Relaxed surfaces of Sc3RuC4 (Immm)

Miller indices refer to the conventional cell with roughly a = 3.3 Å, b = 4.5 Å, c = 12.4 Å. A slab's termination, or an adsorbate's site, needn't be the most stable one. Unless it was free, the lattice is the bulk crystal's, which may come from another functional.

A (112) slab (20 C, 5 Ru and 15 Sc atoms), relaxed in r2SCAN:
40
Lattice="5.5829 0 0 -0.8282 6.7333 0 0 0 26.6475" pbc="T T F"
C 4.088 1.154 7.831
C 5.22 0.504 8.018
Sc 1.9 1.645 8.117
Sc 2.688 5.682 8.401
Ru -0.007 5.726 8.557
C 1.176 3.876 8.663
Sc 4.588 3.17 8.775
C 2.398 3.546 9.309
C 2.13 0.119 9.86
Sc 5.416 0.572 10.575
C 2.375 6.452 10.692
Sc 0.834 4.628 10.914
Ru 3.61 4.632 10.883
C 4.881 2.793 11.055
Sc 2.65 1.971 11.164
C 0.43 2.453 11.86
C 4.843 5.733 12.334
Sc 2.633 6.251 13.03
C 0.405 5.4 13.126
Ru 1.656 3.567 13.324
Sc 4.448 3.567 13.324
C 2.908 1.734 13.521
Sc 0.68 0.884 13.617
C 4.053 1.402 14.314
C 2.883 4.682 14.788
Sc 0.662 5.164 15.484
C 4.015 4.341 15.592
Sc 2.478 2.506 15.734
Ru -0.297 2.502 15.765
C 0.937 0.683 15.955
Sc 3.479 6.562 16.073
C 2.012 0.281 16.788
C 0.915 3.588 17.338
Sc 4.308 3.964 17.873
C 2.136 3.258 17.984
Ru 3.32 1.409 18.091
Sc 0.625 1.452 18.247
Sc 1.413 5.489 18.53
C 3.676 6.631 18.63
C 4.808 5.981 18.817

A (001) slab (12 C, 3 Ru and 9 Sc atoms), relaxed in r2SCAN:
24
Lattice="3.3107 0 0 0 4.4954 0 0 0 31.9526" pbc="T T F"
Sc 1.655 0 7.597
C 0 1.553 8.135
C 0 2.943 8.135
Ru 0 0 9.798
Sc 1.655 2.248 9.8
C 0 1.535 11.394
C 0 2.961 11.394
Sc 1.655 0 12.141
Sc 0 2.248 13.637
C 1.655 0.713 14.375
C 1.655 3.783 14.375
Sc 0 0 15.976
Ru 1.655 2.248 15.976
C 1.655 0.713 17.577
C 1.655 3.783 17.577
Sc 0 2.248 18.316
Sc 1.655 0 19.811
C 0 1.535 20.558
C 0 2.961 20.558
Ru 0 0 22.155
Sc 1.655 2.248 22.152
C 0 1.553 23.817
C 0 2.943 23.817
Sc 1.655 0 24.355

A (100) slab (28 C, 7 Ru and 21 Sc atoms), relaxed in r2SCAN:
56
Lattice="4.4954 0 0 0 12.3663 0 0 0 24.832" pbc="T T F"
Sc 0 3.692 7.45
Sc 2.248 6.183 7.472
Sc 0 8.674 7.45
C 0.671 1.522 7.566
C 3.824 1.522 7.566
C 0.671 10.844 7.566
C 3.824 10.844 7.566
Ru 2.248 0 7.687
Ru 0 6.183 8.898
C 1.517 4.589 8.96
C 2.978 4.589 8.96
C 1.517 7.778 8.96
C 2.978 7.778 8.96
Sc 2.248 2.335 9.068
Sc 2.248 10.032 9.068
Sc 0 0 9.206
Sc 0 3.877 10.75
Sc 2.248 6.183 10.716
Sc 0 8.489 10.75
Ru 2.248 0 10.806
C 0.709 1.637 10.795
C 3.786 1.637 10.795
C 0.709 10.729 10.795
C 3.786 10.729 10.795
Sc 0 0 12.416
Sc 2.248 2.388 12.416
C 1.527 4.623 12.416
C 2.969 4.623 12.416
Ru 0 6.183 12.416
C 1.527 7.743 12.416
C 2.969 7.743 12.416
Sc 2.248 9.978 12.416
Ru 2.248 0 14.026
C 0.709 1.637 14.037
C 3.786 1.637 14.037
C 0.709 10.729 14.037
C 3.786 10.729 14.037
Sc 0 3.877 14.082
Sc 2.248 6.183 14.116
Sc 0 8.489 14.082
Sc 0 0 15.627
Sc 2.248 2.335 15.764
Sc 2.248 10.032 15.764
C 1.517 4.589 15.872
C 2.978 4.589 15.872
Ru 0 6.183 15.934
C 1.517 7.778 15.872
C 2.978 7.778 15.872
Ru 2.248 0 17.145
C 0.671 1.522 17.266
C 3.824 1.522 17.266
C 0.671 10.844 17.266
C 3.824 10.844 17.266
Sc 0 3.692 17.382
Sc 2.248 6.183 17.36
Sc 0 8.674 17.382

A (101) slab (32 C, 8 Ru and 24 Sc atoms), relaxed in r2SCAN:
64
Lattice="6.7841 0 0 2.9788 8.483 0 0 0 27.6922" pbc="T T F"
Sc 6.648 0.045 7.607
Sc 4.409 5.568 8.147
Sc 2.916 1.389 8.195
C 4.661 0.005 8.686
C 5.139 1.334 8.688
C 6.211 4.236 8.687
C 6.632 5.517 8.699
Ru 7.128 2.243 9.041
Ru 8.625 6.52 9.03
C 2.761 4.542 9.345
C 1.314 0.289 9.371
C 2.301 3.23 9.363
C 3.821 7.42 9.351
Sc 4.632 3.156 9.996
Sc 6.111 7.366 9.98
Sc 7.493 4.52 10.638
Sc 5.983 0.28 10.675
Sc 3.547 5.897 11.244
Sc 2.061 1.664 11.25
C 3.875 0.265 11.82
C 4.348 1.61 11.822
C 5.362 4.512 11.838
C 5.833 5.852 11.833
Ru 6.299 2.558 12.314
Ru 7.782 6.791 12.313
C 0.485 0.59 12.644
C 2.987 7.717 12.644
C 1.498 3.484 12.657
C 1.97 4.83 12.658
Sc 3.776 3.44 13.226
Sc 5.259 7.681 13.221
Sc 5.173 0.564 13.846
Sc 6.653 4.812 13.847
Sc 1.266 1.936 14.466
Sc 2.762 6.179 14.471
C 3.073 0.546 15.034
C 3.545 1.893 15.035
C 4.557 4.786 15.048
C 5.034 6.142 15.048
Ru 5.528 2.818 15.378
Ru 7.023 7.068 15.379
C 6.464 0.865 15.854
C 7.478 3.766 15.871
C 7.952 5.111 15.872
C 8.972 8.007 15.859
Sc 2.981 3.712 16.442
Sc 4.474 7.963 16.448
Sc 5.843 5.097 17.017
Sc 4.333 0.856 17.054
Sc 7.194 2.221 17.696
Sc 8.694 6.493 17.713
C 2.281 0.834 18.347
C 2.741 2.146 18.329
C 3.728 5.087 18.322
C 4.2 6.439 18.341
Ru 4.698 3.133 18.651
Ru 6.18 7.339 18.662
C 5.615 1.14 19.005
C 6.687 4.042 19.005
C 7.165 5.371 19.006
C 8.173 8.342 18.993
Sc 2.127 3.988 19.497
Sc 3.612 8.291 19.545
Sc 5.178 5.331 20.085
